Relaxed point defects in Sr2LaMoO5N (Cmc21)

Each is one defect in a periodic cell, named by the atoms that it adds and removes. Nearby atoms may have rearranged, and its site needn't be the most stable one. Unless it was free, the lattice is the bulk crystal's, which may come from another functional.

Hf in place of one La atom (HfLa5Mo6N6O30Sr12, charge +1), loosely relaxed in r2SCAN:
60
Lattice="-4.7848 6.1056 -5.8378 -4.7848 -6.1056 -5.8378 -9.5695 0 5.8378" pbc="T T T"
Hf -9.411 0.868 -9.985
O -8.208 -0.196 -8.797
O -10.85 0.133 -8.748
Sr -6.72 1.236 -7.338
Sr -12.501 1.252 -7.242
La -9.603 -1.153 -7.117
O -11.02 0.069 -5.789
O -8.158 0.095 -5.843
O -9.461 3.472 -5.784
O -4.813 -2.559 -5.708
O -17.701 0.259 -5.586
O -11.002 -3.004 -5.48
O -8.178 -2.934 -5.476
O -6.201 3.192 -5.498
N -4.801 0.751 -5.122
N -14.355 0.736 -5.043
Mo -9.572 -3.728 -4.617
Mo -14.332 2.406 -4.568
Mo -4.783 2.412 -4.636
Sr -16.153 -1.256 -4.38
Sr -6.68 -1.193 -4.408
Sr -7.634 4.967 -4.358
Sr -12.462 -1.233 -4.327
La -9.584 1.154 -4.26
O -3.924 -3.535 -2.943
O -8.122 -0.007 -2.889
O -9.601 -3.547 -2.786
O -10.972 -0.1 -2.847
O -4.756 2.569 -2.797
O -14.411 2.604 -2.727
O -15.774 -3.159 -2.575
O -10.889 2.97 -2.571
O -12.919 -3.105 -2.528
O -8.007 3.089 -2.534
O -6.642 -2.736 -2.236
N -4.618 -0.817 -2.215
N -14.409 -0.71 -2.169
N -9.535 5.42 -2.141
Mo -4.941 -2.453 -1.761
Mo -14.371 -2.384 -1.692
Mo -9.485 3.742 -1.696
Sr -6.626 1.216 -1.457
Sr -11.445 -4.812 -1.385
Sr -12.438 1.23 -1.439
Sr -2.825 1.232 -1.381
La -9.508 -1.103 -1.337
La -14.293 5.015 -1.276
O -10.982 0.106 0.095
O -8.095 0.11 0.091
O -9.527 3.525 0.136
O -1.219 0.272 0.257
O -12.926 3.168 0.341
O -10.928 -2.934 0.361
O -8.07 -3.009 0.48
N -4.726 0.709 0.727
Sr -12.476 -1.255 1.461
Sr -6.619 -1.203 1.504
La -9.555 1.099 1.612
O -10.983 -0.18 3.069
O -8.09 -0.107 3.065

Hf in place of one La atom (HfLa5Mo6N6O30Sr12, charge -1), loosely relaxed in r2SCAN:
60
Lattice="-4.7848 6.1056 -5.8378 -4.7848 -6.1056 -5.8378 -9.5695 0 5.8378" pbc="T T T"
Hf -9.585 0.973 -9.803
O -10.899 -0.179 -8.719
O -8.261 -0.147 -8.698
Sr -12.317 1.362 -7.379
Sr -6.818 1.385 -7.343
La -9.558 -1.209 -7.089
O -4.766 -2.318 -5.796
O -11 0.094 -5.802
O -8.117 0.078 -5.786
O -9.523 3.374 -5.704
O -6.122 -5.734 -5.537
O -8.24 -2.958 -5.5
O -17.809 0.4 -5.539
O -11.066 -3.024 -5.437
O -6.177 3.209 -5.446
N -14.421 0.757 -5.104
N -4.739 0.795 -5.115
Mo -9.618 -3.731 -4.6
Mo -14.341 2.417 -4.605
Mo -4.75 2.438 -4.601
Sr -12.495 -1.158 -4.385
Sr -16.251 -1.121 -4.352
Sr -7.695 4.9 -4.392
Sr -6.644 -1.337 -4.324
La -9.551 1.133 -4.272
O -5.984 -3.54 -3.074
O -3.587 -3.527 -3.069
O -8.156 -0.117 -2.855
O -9.579 -3.528 -2.764
O -11.034 -0.066 -2.834
O -4.751 2.543 -2.752
O -14.399 2.612 -2.77
O -15.827 -3.068 -2.553
O -12.946 -3.076 -2.584
O -10.964 3.003 -2.532
O -8.098 2.974 -2.529
N -4.801 -0.83 -2.257
N -14.389 -0.634 -2.326
N -9.505 5.396 -2.168
Mo -14.377 -2.279 -1.758
Mo -4.78 -2.497 -1.746
Mo -9.526 3.731 -1.68
Sr -6.634 1.107 -1.467
Sr -11.476 -4.778 -1.362
Sr -2.893 1.233 -1.378
Sr -12.496 1.257 -1.416
La -9.609 -1.067 -1.304
La -14.336 5.141 -1.152
O -8.146 0.111 0.116
O -11.021 0.158 0.127
O -9.575 3.579 0.161
O -10.893 -2.859 0.302
O -12.92 3.244 0.358
O -8.059 -3.03 0.452
N -4.791 0.704 0.765
Sr -6.641 -1.235 1.485
Sr -12.479 -1.311 1.579
La -9.555 1.128 1.637
O -10.965 -0.075 3.099
O -8.095 -0.091 3.102

Hf in place of one La atom (HfLa5Mo6N6O30Sr12, atomic moments summing to 0.8 μB), loosely relaxed in r2SCAN:
60
Lattice="-4.7848 6.1056 -5.8378 -4.7848 -6.1056 -5.8378 -9.5695 0 5.8378" pbc="T T T"
Hf -9.591 0.957 -9.801
O -10.898 -0.171 -8.722
O -8.269 -0.133 -8.704
Sr -12.391 1.247 -7.339
Sr -6.735 1.286 -7.329
La -9.563 -1.203 -7.084
O -4.777 -2.379 -5.769
O -10.995 0.066 -5.784
O -8.111 0.066 -5.786
O -9.52 3.35 -5.76
O -6.121 -5.735 -5.509
O -8.243 -2.96 -5.489
O -17.826 0.405 -5.505
O -6.197 3.214 -5.486
O -11.057 -3.039 -5.434
N -14.386 0.759 -5.11
N -4.77 0.793 -5.131
Mo -9.615 -3.749 -4.59
Mo -14.304 2.422 -4.616
Mo -4.782 2.438 -4.614
Sr -6.654 -1.318 -4.356
Sr -12.491 -1.187 -4.361
Sr -16.248 -1.134 -4.352
Sr -7.695 4.901 -4.37
La -9.546 1.105 -4.251
O -6.026 -3.519 -2.969
O -3.541 -3.492 -2.966
O -9.584 -3.559 -2.755
O -11.023 -0.076 -2.829
O -8.132 -0.149 -2.842
O -4.774 2.538 -2.765
O -14.348 2.605 -2.784
O -15.825 -3.084 -2.551
O -12.943 -3.076 -2.565
O -10.958 2.995 -2.542
O -8.095 2.969 -2.534
N -4.792 -0.872 -2.279
N -14.406 -0.648 -2.284
N -9.505 5.39 -2.161
Mo -4.784 -2.54 -1.786
Mo -14.382 -2.302 -1.739
Mo -9.525 3.72 -1.684
Sr -6.655 1.13 -1.453
Sr -12.476 1.262 -1.416
Sr -2.877 1.253 -1.367
Sr -11.496 -4.775 -1.335
La -9.608 -1.072 -1.296
La -14.331 5.137 -1.151
O -8.144 0.1 0.132
O -11.02 0.154 0.137
O -9.578 3.561 0.155
O -10.885 -2.869 0.327
O -8.045 -3.015 0.387
O -12.941 3.238 0.368
N -4.782 0.689 0.753
Sr -12.469 -1.284 1.532
Sr -6.652 -1.227 1.523
La -9.567 1.128 1.647
O -10.992 -0.11 3.119
O -8.104 -0.089 3.115

Hf in place of one La atom (HfLa5Mo6N6O30Sr12, charge +1), relaxed in HSE06:
60
Lattice="-4.7848 6.1056 -5.8378 -4.7848 -6.1056 -5.8378 -9.5695 0 5.8378" pbc="T T T"
Hf -9.406 0.853 -9.979
O -8.203 -0.205 -8.792
O -10.843 0.118 -8.744
Sr -6.716 1.233 -7.339
Sr -12.492 1.255 -7.239
La -9.598 -1.149 -7.115
O -11.017 0.068 -5.789
O -8.159 0.1 -5.845
O -9.459 3.463 -5.809
O -4.805 -2.529 -5.733
O -17.699 0.249 -5.585
O -10.984 -3.015 -5.475
O -8.178 -2.94 -5.475
O -6.193 3.182 -5.5
N -4.797 0.764 -5.114
N -14.364 0.746 -5.029
Mo -9.562 -3.735 -4.622
Mo -14.336 2.4 -4.568
Mo -4.785 2.41 -4.642
Sr -16.162 -1.261 -4.38
Sr -6.69 -1.186 -4.407
Sr -7.62 4.963 -4.358
Sr -12.453 -1.234 -4.33
La -9.59 1.141 -4.261
O -3.916 -3.542 -2.947
O -8.134 -0.005 -2.884
O -9.595 -3.553 -2.805
O -10.979 -0.092 -2.845
O -4.767 2.565 -2.816
O -14.421 2.6 -2.74
O -15.756 -3.152 -2.574
O -10.888 2.987 -2.567
O -12.923 -3.094 -2.526
O -8.03 3.103 -2.521
O -6.611 -2.752 -2.254
N -4.609 -0.842 -2.22
N -14.403 -0.717 -2.176
N -9.546 5.417 -2.12
Mo -4.927 -2.461 -1.773
Mo -14.364 -2.371 -1.702
Mo -9.498 3.754 -1.691
Sr -6.651 1.226 -1.451
Sr -11.456 -4.805 -1.382
Sr -12.437 1.237 -1.437
Sr -2.813 1.237 -1.385
La -9.524 -1.086 -1.334
La -14.291 5.023 -1.271
O -10.988 0.115 0.098
O -8.112 0.105 0.095
O -9.535 3.532 0.129
O -1.212 0.27 0.256
O -12.939 3.168 0.344
O -10.916 -2.938 0.362
O -8.077 -3.023 0.497
N -4.719 0.717 0.736
Sr -12.462 -1.255 1.46
Sr -6.641 -1.2 1.51
La -9.562 1.088 1.62
O -10.979 -0.178 3.072
O -8.098 -0.1 3.073

Hf in place of one La atom (HfLa5Mo6N6O30Sr12, atomic moments summing to 0.8 μB), relaxed in HSE06:
60
Lattice="-4.7848 6.1056 -5.8378 -4.7848 -6.1056 -5.8378 -9.5695 0 5.8378" pbc="T T T"
Hf -9.59 0.96 -9.801
O -10.892 -0.173 -8.716
O -8.273 -0.139 -8.705
Sr -12.388 1.246 -7.337
Sr -6.744 1.283 -7.326
La -9.558 -1.21 -7.081
O -4.777 -2.357 -5.797
O -10.986 0.063 -5.788
O -8.116 0.059 -5.787
O -9.516 3.346 -5.778
O -6.12 -5.748 -5.505
O -8.252 -2.965 -5.488
O -17.825 0.398 -5.506
O -6.202 3.208 -5.473
O -11.048 -3.046 -5.427
N -14.386 0.768 -5.105
N -4.772 0.814 -5.125
Mo -9.614 -3.757 -4.599
Mo -14.298 2.415 -4.626
Mo -4.787 2.441 -4.617
Sr -6.662 -1.326 -4.356
Sr -12.481 -1.185 -4.363
Sr -7.69 4.897 -4.359
Sr -16.25 -1.138 -4.349
La -9.541 1.103 -4.263
O -6.024 -3.521 -2.952
O -3.542 -3.493 -2.951
O -9.578 -3.561 -2.779
O -11.009 -0.069 -2.834
O -8.136 -0.142 -2.844
O -4.782 2.536 -2.781
O -14.342 2.595 -2.807
O -12.953 -3.064 -2.567
O -15.815 -3.078 -2.547
O -10.959 3.011 -2.527
O -8.114 2.967 -2.522
N -4.792 -0.896 -2.286
N -14.408 -0.652 -2.286
N -9.503 5.377 -2.148
Mo -4.783 -2.545 -1.791
Mo -14.382 -2.289 -1.753
Mo -9.529 3.724 -1.68
Sr -6.661 1.135 -1.451
Sr -12.467 1.268 -1.418
Sr -2.871 1.26 -1.362
Sr -11.5 -4.761 -1.334
La -9.607 -1.073 -1.295
La -14.337 5.143 -1.148
O -8.15 0.099 0.131
O -11.013 0.159 0.133
O -9.574 3.56 0.145
O -10.868 -2.87 0.327
O -8.044 -3.024 0.396
O -12.956 3.241 0.374
N -4.781 0.696 0.761
Sr -12.461 -1.289 1.535
Sr -6.666 -1.221 1.532
La -9.57 1.117 1.651
O -10.994 -0.106 3.126
O -8.112 -0.078 3.126

Hf in place of one La atom (HfLa5Mo6N6O30Sr12, charge -1), loosely relaxed in HSE06:
60
Lattice="-4.7848 6.1056 -5.8378 -4.7848 -6.1056 -5.8378 -9.5695 0 5.8378" pbc="T T T"
Hf -9.587 0.985 -9.803
O -10.895 -0.173 -8.72
O -8.263 -0.144 -8.706
Sr -12.306 1.365 -7.379
Sr -6.826 1.393 -7.351
La -9.556 -1.19 -7.093
O -10.993 0.095 -5.801
O -8.115 0.078 -5.791
O -9.526 3.37 -5.71
O -6.119 -5.743 -5.539
O -8.251 -2.962 -5.506
O -17.809 0.394 -5.536
O -11.048 -3.03 -5.433
O -6.18 3.203 -5.439
N -14.421 0.773 -5.089
N -4.744 0.816 -5.104
Mo -9.611 -3.737 -4.603
Mo -14.339 2.418 -4.611
Mo -4.758 2.444 -4.604
Sr -12.494 -1.156 -4.39
Sr -16.252 -1.122 -4.351
Sr -7.688 4.897 -4.388
Sr -6.642 -1.351 -4.325
La -9.544 1.121 -4.277
O -5.989 -3.538 -3.06
O -3.585 -3.528 -3.057
O -8.155 -0.123 -2.858
O -9.572 -3.525 -2.782
O -11.031 -0.06 -2.841
O -4.755 2.547 -2.768
O -14.394 2.61 -2.79
O -15.817 -3.065 -2.553
O -12.952 -3.068 -2.586
O -10.965 3.013 -2.518
O -8.113 2.976 -2.517
N -4.79 -0.848 -2.255
N -14.392 -0.642 -2.322
N -9.508 5.384 -2.152
Mo -14.377 -2.273 -1.773
Mo -4.78 -2.501 -1.742
Mo -9.531 3.734 -1.681
Sr -6.635 1.1 -1.471
Sr -11.486 -4.771 -1.353
Sr -2.886 1.229 -1.381
Sr -12.492 1.26 -1.414
La -9.616 -1.051 -1.306
La -14.333 5.149 -1.146
O -14.332 -2.31 0.013
O -8.151 0.105 0.118
O -11.021 0.159 0.129
O -9.574 3.575 0.147
O -10.881 -2.863 0.304
O -12.934 3.242 0.368
O -8.068 -3.032 0.451
N -4.786 0.713 0.775
Sr -6.65 -1.243 1.489
Sr -12.477 -1.326 1.584
La -9.565 1.112 1.644
O -10.964 -0.089 3.107
O -8.102 -0.085 3.111
